Relaxed structures from a DFT study of interstitial B at the 1/2⟨110⟩ edge dislocation in Cu (Fm-3m)

They can include metastable forms and reference structures, such as a clean host or a free molecule. Learned potentials proposed many of the starting structures, and made any amorphous part.

The defect in the dipole's cell (BCu744), relaxed in PBEsol with the first 500 atoms held:
745
Lattice="39.2928 0 0 0.0652 24.6673 2.1821 0 0 8.7284" pbc="T T T"
Cu 5.089 1.185 0.643
Cu 7.713 1.241 0.63
Cu 12.999 1.242 0.629
Cu 15.63 1.194 0.639
Cu 10.354 1.254 0.627
Cu 18.799 7.198 0.646
Cu 33.928 0.782 0.716
Cu 36.534 0.855 0.705
Cu 39.145 0.963 0.687
Cu 2.47 1.083 0.664
Cu 18.251 1.096 0.66
Cu 4.413 7.314 0.707
Cu 16.393 7.328 0.745
Cu 6.801 7.376 0.841
Cu 14.007 7.36 0.882
Cu 9.194 7.347 0.952
Cu 11.606 7.337 0.968
Cu 11.69 3.262 1.247
Cu 1.09 3.043 1.344
Cu 19.637 3.057 1.338
Cu 3.714 3.163 1.313
Cu 6.355 3.248 1.277
Cu 14.358 3.248 1.267
Cu 17.007 3.177 1.303
Cu 9.016 3.266 1.251
Cu 30.038 8.955 1.322
Cu 32.524 8.962 1.328
Cu 35.009 8.998 1.342
Cu 32.599 2.797 1.386
Cu 35.184 2.846 1.381
Cu 37.776 2.931 1.367
Cu 22.6 9.085 1.366
Cu 37.483 9.075 1.36
Cu 0.648 9.191 1.385
Cu 20.147 9.207 1.397
Cu 3.089 9.328 1.43
Cu 17.708 9.346 1.448
Cu 37.361 15.303 1.44
Cu 5.526 9.432 1.498
Cu 15.269 9.433 1.52
Cu 0.508 15.44 1.487
Cu 2.964 15.559 1.514
Cu 5.437 15.64 1.531
Cu 15.375 15.643 1.532
Cu 7.921 15.679 1.546
Cu 12.893 15.679 1.548
Cu 10.399 9.442 1.607
Cu 12.832 9.444 1.587
Cu 7.966 9.455 1.571
Cu 10.407 15.689 1.554
Cu 10.356 5.27 1.825
Cu 13.034 5.269 1.841
Cu 4.961 5.233 1.935
Cu 15.742 5.24 1.909
Cu 7.671 5.276 1.856
Cu 21.044 5.02 2.031
Cu 38.989 5.01 2.039
Cu 2.3 5.124 2.001
Cu 18.425 5.138 1.986
Cu 28.745 4.833 2.072
Cu 31.298 4.831 2.073
Cu 23.625 4.925 2.056
Cu 26.189 4.862 2.068
Cu 33.853 4.858 2.071
Cu 36.414 4.918 2.061
Cu 33.744 11.046 2.075
Cu 36.209 11.102 2.103
Cu 38.665 11.208 2.132
Cu 1.818 11.341 2.164
Cu 18.982 11.357 2.171
Cu 4.266 11.46 2.203
Cu 6.72 11.522 2.248
Cu 16.533 11.468 2.212
Cu 36.041 17.319 2.158
Cu 38.456 17.451 2.243
Cu 35.344 23.451 2.234
Cu 37.963 23.549 2.213
Cu 1.288 23.669 2.191
Cu 3.9 23.779 2.171
Cu 16.947 23.789 2.17
Cu 6.506 23.856 2.16
Cu 9.114 23.892 2.158
Cu 11.727 23.894 2.159
Cu 14.338 23.862 2.16
Cu 9.175 11.532 2.286
Cu 11.625 11.528 2.291
Cu 14.078 11.518 2.26
Cu 1.626 17.575 2.27
Cu 4.123 17.67 2.273
Cu 6.636 17.729 2.274
Cu 14.188 17.732 2.275
Cu 9.154 17.755 2.276
Cu 11.671 17.755 2.277
Cu 3.779 1.138 2.835
Cu 6.399 1.22 2.817
Cu 14.316 1.224 2.814
Cu 16.941 1.15 2.831
Cu 9.031 1.251 2.81
Cu 11.678 1.251 2.809
Cu 24.998 6.94 2.784
Cu 27.512 6.899 2.781
Cu 30.03 6.886 2.78
Cu 32.547 6.896 2.782
Cu 35.064 6.934 2.784
Cu 22.495 7.017 2.787
Cu 37.572 7.008 2.784
Cu 0.765 7.115 2.794
Cu 20.02 7.13 2.805
Cu 3.209 7.248 2.841
Cu 34.956 13.138 2.828
Cu 35.231 0.814 2.894
Cu 37.838 0.906 2.879
Cu 1.16 1.023 2.858
Cu 17.591 7.269 2.869
Cu 37.408 13.226 2.871
Cu 0.561 13.357 2.907
Cu 3.01 13.484 2.937
Cu 5.608 7.36 2.953
Cu 15.2 7.36 2.996
Cu 5.47 13.57 2.965
Cu 7.936 13.607 2.993
Cu 10.403 13.612 3.007
Cu 12.869 13.604 2.997
Cu 15.334 13.572 2.97
Cu 0.148 19.567 3.039
Cu 2.738 19.674 3.008
Cu 5.306 19.753 2.991
Cu 7.864 19.8 2.985
Cu 10.417 19.815 2.985
Cu 12.971 19.803 2.987
Cu 15.529 19.76 2.993
Cu 12.81 7.347 3.118
Cu 7.995 7.365 3.088
Cu 36.807 19.45 3.092
Cu 10.399 7.336 3.155
Cu 7.683 3.263 3.444
Cu 10.353 3.264 3.428
Cu 13.026 3.259 3.437
Cu 20.946 2.996 3.534
Cu 39.077 2.984 3.539
Cu 2.4 3.104 3.512
Cu 18.324 3.12 3.504
Cu 5.032 3.214 3.477
Cu 15.685 3.222 3.467
Cu 28.795 8.958 3.506
Cu 31.281 8.956 3.506
Cu 33.767 8.975 3.517
Cu 36.248 9.031 3.533
Cu 31.308 2.786 3.568
Cu 33.891 2.817 3.567
Cu 36.479 2.884 3.558
Cu 21.371 9.142 3.562
Cu 38.715 9.129 3.553
Cu 1.87 9.259 3.587
Cu 18.926 9.278 3.602
Cu 4.307 9.389 3.643
Cu 36.143 15.245 3.589
Cu 38.58 15.371 3.648
Cu 14.05 9.445 3.74
Cu 16.489 9.4 3.664
Cu 6.747 9.452 3.719
Cu 1.733 15.503 3.684
Cu 4.199 15.605 3.705
Cu 6.678 15.664 3.721
Cu 9.164 15.687 3.733
Cu 11.65 15.686 3.735
Cu 14.135 15.665 3.723
Cu 38.032 21.527 3.731
Cu 1.356 21.648 3.703
Cu 3.956 21.751 3.683
Cu 6.545 21.821 3.673
Cu 14.296 21.827 3.674
Cu 9.128 21.856 3.671
Cu 11.711 21.858 3.672
Cu 9.183 9.448 3.778
Cu 11.615 9.441 3.786
Cu 9.018 5.274 4.016
Cu 11.693 5.269 4.009
Cu 17.093 5.196 4.133
Cu 6.315 5.265 4.074
Cu 14.385 5.262 4.051
Cu 24.909 4.889 4.246
Cu 35.132 4.884 4.25
Cu 22.338 4.968 4.228
Cu 37.699 4.961 4.234
Cu 0.993 5.065 4.204
Cu 19.741 5.077 4.194
Cu 3.622 5.183 4.154
Cu 27.468 4.844 4.253
Cu 30.021 4.828 4.255
Cu 32.575 4.841 4.255
Cu 34.978 11.068 4.271
Cu 37.438 11.149 4.3
Cu 0.595 11.273 4.329
Cu 5.203 23.822 4.347
Cu 15.642 23.831 4.346
Cu 7.809 23.879 4.34
Cu 10.42 23.897 4.341
Cu 13.033 23.882 4.341
Cu 3.041 11.406 4.365
Cu 17.758 11.419 4.373
Cu 5.492 11.499 4.407
Cu 15.305 11.501 4.418
Cu 37.243 17.382 4.391
Cu 0.389 17.517 4.444
Cu 36.653 23.495 4.406
Cu 39.272 23.609 4.384
Cu 2.595 23.727 4.363
Cu 7.948 11.531 4.452
Cu 10.4 11.53 4.475
Cu 12.851 11.526 4.461
Cu 2.872 17.626 4.455
Cu 5.379 17.704 4.455
Cu 7.895 17.745 4.457
Cu 12.93 17.747 4.459
Cu 15.445 17.709 4.456
Cu 10.413 17.758 4.459
Cu 2.47 1.083 5.029
Cu 18.251 1.096 5.024
Cu 5.089 1.185 5.007
Cu 7.713 1.241 4.994
Cu 12.999 1.242 4.993
Cu 15.63 1.194 5.003
Cu 10.354 1.254 4.991
Cu 26.254 6.915 4.964
Cu 28.771 6.889 4.962
Cu 31.288 6.888 4.963
Cu 33.806 6.911 4.966
Cu 23.744 6.974 4.967
Cu 36.32 6.966 4.966
Cu 21.253 7.069 4.975
Cu 38.819 7.058 4.969
Cu 1.993 7.179 4.992
Cu 18.799 7.198 5.011
Cu 36.183 13.174 5.033
Cu 33.928 0.782 5.08
Cu 36.534 0.855 5.07
Cu 39.145 0.963 5.051
Cu 4.413 7.314 5.071
Cu 16.393 7.328 5.109
Cu 38.631 13.289 5.072
Cu 1.784 13.423 5.105
Cu 4.239 13.533 5.133
Cu 16.565 13.54 5.136
Cu 6.801 7.376 5.206
Cu 14.007 7.36 5.246
Cu 6.703 13.594 5.162
Cu 9.17 13.612 5.185
Cu 11.636 13.61 5.187
Cu 14.101 13.593 5.167
Cu 38.132 19.508 5.243
Cu 1.447 19.623 5.204
Cu 4.023 19.717 5.18
Cu 6.586 19.781 5.169
Cu 9.141 19.811 5.166
Cu 11.694 19.812 5.167
Cu 14.249 19.785 5.171
Cu 9.194 7.347 5.316
Cu 11.606 7.337 5.332
Cu 6.355 3.248 5.641
Cu 14.358 3.248 5.632
Cu 9.016 3.266 5.615
Cu 11.69 3.262 5.612
Cu 35.184 2.846 5.746
Cu 37.776 2.931 5.731
Cu 1.09 3.043 5.708
Cu 19.637 3.057 5.702
Cu 3.714 3.163 5.677
Cu 17.007 3.177 5.668
Cu 30.038 8.955 5.686
Cu 32.524 8.962 5.692
Cu 35.009 8.998 5.707
Cu 22.6 9.085 5.73
Cu 37.483 9.075 5.724
Cu 32.599 2.797 5.75
Cu 0.648 9.191 5.75
Cu 20.147 9.207 5.761
Cu 3.089 9.328 5.794
Cu 17.708 9.346 5.812
Cu 37.361 15.303 5.804
Cu 5.526 9.432 5.862
Cu 15.269 9.433 5.884
Cu 7.966 9.455 5.936
Cu 0.508 15.44 5.851
Cu 2.964 15.559 5.878
Cu 5.437 15.64 5.896
Cu 15.375 15.643 5.896
Cu 7.921 15.679 5.91
Cu 10.407 15.689 5.918
Cu 12.893 15.679 5.912
Cu 36.717 21.469 5.93
Cu 39.343 21.589 5.898
Cu 2.658 21.703 5.874
Cu 5.251 21.791 5.859
Cu 7.837 21.843 5.854
Cu 13.003 21.847 5.855
Cu 15.589 21.798 5.86
Cu 10.42 21.861 5.854
Cu 10.399 9.442 5.971
Cu 12.832 9.444 5.951
Cu 7.671 5.276 6.22
Cu 10.356 5.27 6.189
Cu 13.034 5.268 6.205
Cu 18.425 5.138 6.35
Cu 4.961 5.233 6.299
Cu 15.742 5.24 6.273
Cu 28.745 4.833 6.436
Cu 31.298 4.831 6.437
Cu 23.625 4.925 6.421
Cu 26.189 4.862 6.432
Cu 33.853 4.858 6.435
Cu 36.414 4.918 6.425
Cu 21.044 5.02 6.395
Cu 38.989 5.01 6.403
Cu 2.3 5.124 6.365
Cu 33.744 11.046 6.439
Cu 36.209 11.102 6.468
Cu 38.665 11.208 6.496
Cu 1.818 11.341 6.528
Cu 18.982 11.357 6.535
Cu 36.041 17.319 6.522
Cu 3.9 23.779 6.536
Cu 16.947 23.789 6.534
Cu 6.506 23.856 6.524
Cu 9.114 23.892 6.523
Cu 11.727 23.894 6.523
Cu 14.338 23.862 6.525
Cu 4.266 11.46 6.567
Cu 6.72 11.522 6.612
Cu 9.175 11.532 6.65
Cu 14.078 11.518 6.624
Cu 16.533 11.468 6.577
Cu 38.456 17.451 6.607
Cu 1.626 17.575 6.634
Cu 4.123 17.67 6.637
Cu 6.636 17.729 6.638
Cu 14.188 17.732 6.639
Cu 9.154 17.755 6.641
Cu 11.671 17.755 6.642
Cu 35.344 23.451 6.598
Cu 37.963 23.549 6.577
Cu 1.288 23.669 6.555
Cu 11.625 11.528 6.655
Cu 24.998 6.94 7.148
Cu 27.512 6.899 7.145
Cu 30.03 6.886 7.144
Cu 32.547 6.896 7.146
Cu 35.064 6.934 7.148
Cu 37.572 7.008 7.148
Cu 37.838 0.906 7.243
Cu 1.16 1.023 7.222
Cu 3.779 1.138 7.199
Cu 6.399 1.22 7.181
Cu 14.316 1.224 7.178
Cu 16.941 1.15 7.195
Cu 9.031 1.251 7.173
Cu 11.678 1.251 7.173
Cu 22.495 7.017 7.151
Cu 0.765 7.115 7.157
Cu 20.02 7.13 7.168
Cu 3.209 7.248 7.204
Cu 17.591 7.269 7.233
Cu 34.956 13.138 7.192
Cu 37.408 13.226 7.235
Cu 35.231 0.814 7.258
Cu 5.608 7.36 7.316
Cu 0.561 13.357 7.271
Cu 3.01 13.484 7.302
Cu 5.47 13.57 7.33
Cu 15.334 13.572 7.334
Cu 7.864 19.8 7.349
Cu 10.417 19.815 7.349
Cu 15.2 7.36 7.36
Cu 7.936 13.607 7.357
Cu 10.403 13.612 7.371
Cu 12.869 13.604 7.362
Cu 0.148 19.567 7.403
Cu 2.738 19.674 7.372
Cu 5.306 19.753 7.355
Cu 12.971 19.803 7.351
Cu 15.529 19.76 7.357
Cu 10.399 7.336 7.519
Cu 12.809 7.347 7.482
Cu 7.995 7.365 7.452
Cu 36.807 19.45 7.456
Cu 5.032 3.214 7.841
Cu 15.685 3.222 7.83
Cu 7.683 3.263 7.808
Cu 10.353 3.264 7.792
Cu 13.026 3.259 7.801
Cu 31.308 2.786 7.932
Cu 33.891 2.817 7.931
Cu 36.479 2.884 7.921
Cu 20.946 2.996 7.898
Cu 39.077 2.984 7.902
Cu 2.4 3.104 7.875
Cu 18.324 3.12 7.868
Cu 28.795 8.958 7.869
Cu 31.281 8.956 7.869
Cu 33.767 8.975 7.881
Cu 36.248 9.031 7.896
Cu 21.371 9.142 7.926
Cu 38.715 9.129 7.917
Cu 1.87 9.259 7.951
Cu 18.926 9.278 7.965
Cu 4.307 9.389 8.007
Cu 16.489 9.4 8.028
Cu 36.143 15.245 7.954
Cu 38.58 15.371 8.013
Cu 1.733 15.503 8.049
Cu 3.956 21.751 8.048
Cu 6.545 21.821 8.037
Cu 14.296 21.827 8.038
Cu 9.128 21.856 8.036
Cu 11.711 21.858 8.036
Cu 9.183 9.448 8.142
Cu 14.05 9.445 8.104
Cu 6.747 9.452 8.083
Cu 4.199 15.605 8.07
Cu 6.678 15.664 8.086
Cu 9.164 15.687 8.098
Cu 11.65 15.686 8.099
Cu 14.135 15.665 8.088
Cu 38.032 21.527 8.095
Cu 1.356 21.648 8.067
Cu 11.615 9.441 8.15
Cu 6.315 5.265 8.438
Cu 9.018 5.274 8.38
Cu 11.693 5.269 8.373
Cu 14.385 5.262 8.414
Cu 3.622 5.183 8.518
Cu 17.093 5.196 8.497
Cu 27.468 4.844 8.616
Cu 30.021 4.828 8.618
Cu 32.575 4.841 8.619
Cu 24.909 4.889 8.609
Cu 35.132 4.884 8.613
Cu 22.338 4.968 8.592
Cu 37.699 4.961 8.597
Cu 0.993 5.065 8.568
Cu 19.741 5.077 8.558
Cu 34.978 11.068 8.635
Cu 37.438 11.149 8.663
Cu 0.595 11.273 8.693
Cu 3.041 11.406 8.729
Cu 17.758 11.419 8.737
Cu 39.272 23.609 8.749
Cu 2.595 23.727 8.727
Cu 5.203 23.822 8.711
Cu 15.642 23.831 8.711
Cu 7.809 23.879 8.705
Cu 10.42 23.897 8.706
Cu 13.033 23.882 8.706
Cu 5.492 11.499 8.771
Cu 7.948 11.531 8.816
Cu 10.4 11.53 8.839
Cu 12.851 11.526 8.825
Cu 15.305 11.501 8.782
Cu 37.243 17.382 8.756
Cu 0.389 17.517 8.809
Cu 2.872 17.626 8.82
Cu 5.379 17.704 8.82
Cu 7.895 17.745 8.822
Cu 12.93 17.747 8.823
Cu 15.445 17.709 8.821
Cu 10.413 17.758 8.824
Cu 36.653 23.495 8.771
Cu 26.254 6.915 9.328
Cu 28.771 6.889 9.326
Cu 31.288 6.888 9.327
Cu 33.806 6.911 9.329
Cu 23.744 6.974 9.331
Cu 36.32 6.966 9.33
Cu 21.253 7.069 9.338
Cu 38.819 7.058 9.332
Cu 1.993 7.179 9.356
Cu 36.183 13.174 9.398
Cu 38.631 13.289 9.437
Cu 1.784 13.423 9.47
Cu 4.239 13.533 9.498
Cu 16.565 13.54 9.501
Cu 6.703 13.594 9.527
Cu 9.17 13.612 9.549
Cu 14.101 13.593 9.532
Cu 4.023 19.717 9.545
Cu 6.586 19.781 9.534
Cu 9.141 19.811 9.531
Cu 11.694 19.812 9.532
Cu 14.249 19.785 9.536
Cu 11.636 13.61 9.552
Cu 38.132 19.508 9.608
Cu 1.447 19.623 9.568
Cu 2.658 21.703 10.239
Cu 5.251 21.791 10.224
Cu 7.837 21.843 10.218
Cu 13.003 21.847 10.22
Cu 15.589 21.798 10.224
Cu 10.42 21.861 10.219
Cu 36.717 21.469 10.295
Cu 39.343 21.589 10.263
Cu 28.687 0.731 0.696
Cu 26.097 0.761 0.696
Cu 31.328 0.767 0.719
Cu 23.504 0.852 0.681
Cu 20.87 0.988 0.678
Cu 25.069 9.001 1.347
Cu 27.552 8.961 1.33
Cu 24.851 2.846 1.372
Cu 27.429 2.792 1.38
Cu 30.006 2.778 1.381
Cu 22.258 2.938 1.358
Cu 25.185 15.181 1.381
Cu 34.926 15.203 1.375
Cu 22.754 15.336 1.435
Cu 20.31 15.46 1.477
Cu 17.85 15.567 1.506
Cu 28.904 17.282 1.965
Cu 31.286 17.276 1.959
Cu 33.664 17.257 2.047
Cu 26.344 11.041 2.082
Cu 28.811 11.025 2.058
Cu 31.277 11.027 2.057
Cu 23.881 11.108 2.11
Cu 21.429 11.225 2.136
Cu 26.519 17.147 2.07
Cu 24.11 17.375 2.149
Cu 21.667 17.483 2.226
Cu 27.398 23.338 2.194
Cu 24.828 23.404 2.185
Cu 22.157 23.591 2.198
Cu 19.547 23.699 2.184
Cu 19.19 17.589 2.252
Cu 16.695 17.674 2.267
Cu 30.124 23.428 2.257
Cu 32.74 23.416 2.252
Cu 25.142 13.133 2.838
Cu 27.599 13.097 2.794
Cu 30.048 13.105 2.774
Cu 32.501 13.103 2.792
Cu 30.004 0.738 2.883
Cu 24.798 0.812 2.873
Cu 27.4 0.751 2.884
Cu 32.628 0.767 2.901
Cu 22.191 0.913 2.858
Cu 19.561 1.042 2.852
Cu 22.693 13.246 2.87
Cu 20.247 13.375 2.904
Cu 17.795 13.493 2.937
Cu 20.635 19.592 3.012
Cu 18.072 19.687 2.997
Cu 26.041 19.312 3.1
Cu 23.264 19.492 3.077
Cu 31.478 19.362 3.246
Cu 34.142 19.373 3.172
Cu 28.848 19.369 3.323
Cu 23.554 2.889 3.548
Cu 23.833 9.039 3.539
Cu 26.31 8.977 3.522
Cu 26.409 15.159 3.544
Cu 28.837 15.193 3.477
Cu 31.271 15.181 3.478
Cu 33.706 15.181 3.526
Cu 26.141 2.816 3.561
Cu 28.722 2.783 3.562
Cu 23.968 15.264 3.585
Cu 21.53 15.393 3.636
Cu 19.079 15.514 3.671
Cu 16.613 15.609 3.7
Cu 27.391 21.338 3.744
Cu 24.765 21.398 3.713
Cu 22.063 21.562 3.707
Cu 19.459 21.673 3.695
Cu 16.875 21.764 3.684
Cu 30.142 21.39 3.827
Cu 32.783 21.385 3.809
Cu 35.411 21.426 3.77
Cu 30.077 17.286 4.133
Cu 30.042 11.028 4.238
Cu 32.511 11.031 4.247
Cu 27.67 17.285 4.181
Cu 32.471 17.262 4.178
Cu 27.577 11.034 4.252
Cu 25.113 11.072 4.279
Cu 22.655 11.164 4.304
Cu 20.205 11.29 4.334
Cu 25.276 17.261 4.292
Cu 34.851 17.274 4.289
Cu 22.876 17.405 4.37
Cu 20.421 17.528 4.416
Cu 17.94 17.632 4.438
Cu 26.123 23.399 4.395
Cu 28.743 23.369 4.391
Cu 31.423 23.403 4.436
Cu 34.045 23.426 4.43
Cu 23.504 23.494 4.359
Cu 20.858 23.635 4.372
Cu 18.245 23.746 4.361
Cu 20.877 0.976 5.035
Cu 26.37 13.116 5.005
Cu 28.82 13.114 4.963
Cu 31.272 13.103 4.961
Cu 33.728 13.115 4.991
Cu 23.917 13.187 5.036
Cu 28.707 0.747 5.069
Cu 31.315 0.749 5.073
Cu 26.097 0.773 5.064
Cu 23.49 0.863 5.051
Cu 21.468 13.304 5.067
Cu 19.02 13.434 5.102
Cu 21.931 19.522 5.176
Cu 19.351 19.634 5.176
Cu 16.798 19.725 5.173
Cu 24.711 19.405 5.309
Cu 35.483 19.402 5.309
Cu 27.376 19.371 5.424
Cu 30.139 19.363 5.444
Cu 32.801 19.361 5.39
Cu 24.849 2.848 5.738
Cu 27.431 2.795 5.745
Cu 30.013 2.783 5.746
Cu 22.253 2.942 5.723
Cu 25.071 9.004 5.712
Cu 27.552 8.965 5.695
Cu 27.617 15.198 5.69
Cu 30.049 15.191 5.655
Cu 32.484 15.178 5.68
Cu 34.923 15.203 5.74
Cu 25.179 15.209 5.753
Cu 22.739 15.313 5.794
Cu 20.299 15.449 5.836
Cu 17.844 15.563 5.868
Cu 23.405 21.472 5.852
Cu 20.769 21.606 5.876
Cu 18.171 21.717 5.869
Cu 26.081 21.388 5.96
Cu 28.758 21.366 5.95
Cu 31.45 21.378 5.996
Cu 34.094 21.394 5.971
Cu 28.845 17.299 6.317
Cu 31.261 17.278 6.322
Cu 26.346 11.05 6.449
Cu 28.81 11.036 6.423
Cu 31.276 11.029 6.421
Cu 26.44 17.297 6.408
Cu 33.653 17.258 6.411
Cu 23.883 11.112 6.473
Cu 21.427 11.219 6.499
Cu 24.049 17.317 6.509
Cu 22.183 23.557 6.545
Cu 19.556 23.686 6.546
Cu 21.629 17.46 6.571
Cu 19.172 17.578 6.61
Cu 16.688 17.672 6.628
Cu 27.445 23.393 6.587
Cu 30.079 23.382 6.594
Cu 32.728 23.404 6.614
Cu 24.797 23.455 6.556
Cu 30.047 13.114 7.14
Cu 27.392 0.743 7.245
Cu 24.8 0.803 7.238
Cu 22.182 0.924 7.227
Cu 19.563 1.041 7.212
Cu 25.143 13.144 7.203
Cu 27.598 13.122 7.163
Cu 32.5 13.106 7.156
Cu 22.688 13.232 7.233
Cu 30.016 0.755 7.256
Cu 32.626 0.767 7.26
Cu 20.245 13.37 7.268
Cu 17.794 13.491 7.302
Cu 23.173 19.455 7.307
Cu 20.613 19.576 7.351
Cu 18.068 19.682 7.354
Cu 34.145 19.373 7.529
Cu 28.826 19.38 7.572
Cu 31.48 19.362 7.587
Cu 26.069 19.41 7.684
Cu 28.831 15.219 7.847
Cu 31.267 15.189 7.842
Cu 26.141 2.812 7.925
Cu 28.718 2.782 7.927
Cu 23.556 2.889 7.912
Cu 23.832 9.038 7.901
Cu 26.31 8.978 7.885
Cu 26.399 15.205 7.898
Cu 33.704 15.183 7.889
Cu 23.948 15.242 7.954
Cu 21.517 15.384 8.001
Cu 19.074 15.51 8.037
Cu 24.659 21.44 8.04
Cu 16.878 21.763 8.046
Cu 16.611 15.608 8.065
Cu 27.49 21.394 8.142
Cu 35.409 21.426 8.133
Cu 22.069 21.542 8.061
Cu 19.465 21.665 8.054
Cu 30.125 21.381 8.17
Cu 32.777 21.382 8.166
Cu 27.618 17.342 8.548
Cu 30.046 17.309 8.486
Cu 32.457 17.268 8.539
Cu 27.579 11.032 8.614
Cu 30.046 11.025 8.599
Cu 32.512 11.031 8.611
Cu 25.111 11.068 8.642
Cu 25.203 17.252 8.64
Cu 34.845 17.275 8.65
Cu 22.653 11.16 8.668
Cu 20.206 11.291 8.7
Cu 22.812 17.404 8.729
Cu 26.109 23.374 8.748
Cu 23.478 23.514 8.743
Cu 20.864 23.63 8.728
Cu 18.249 23.744 8.721
Cu 20.392 17.526 8.784
Cu 17.93 17.631 8.804
Cu 28.779 23.402 8.786
Cu 31.415 23.4 8.79
Cu 34.041 23.424 8.79
Cu 28.831 13.098 9.321
Cu 31.278 13.102 9.324
Cu 26.372 13.107 9.358
Cu 33.73 13.114 9.354
Cu 23.913 13.177 9.401
Cu 21.471 13.311 9.435
Cu 19.023 13.438 9.469
Cu 24.196 19.456 9.494
Cu 19.315 19.641 9.544
Cu 16.789 19.727 9.539
Cu 21.805 19.538 9.552
B 25.998 18.792 9.741
Cu 32.828 19.362 9.749
Cu 35.487 19.402 9.672
Cu 27.824 19.423 9.835
Cu 30.251 19.379 9.791
Cu 27.642 15.149 10.036
Cu 30.064 15.186 10.013
Cu 32.492 15.175 10.042
Cu 26.018 21.191 10.186
Cu 20.74 21.631 10.25
Cu 18.163 21.724 10.234
Cu 34.101 21.397 10.335
Cu 23.331 21.533 10.281
Cu 28.88 21.447 10.388
Cu 31.484 21.4 10.366
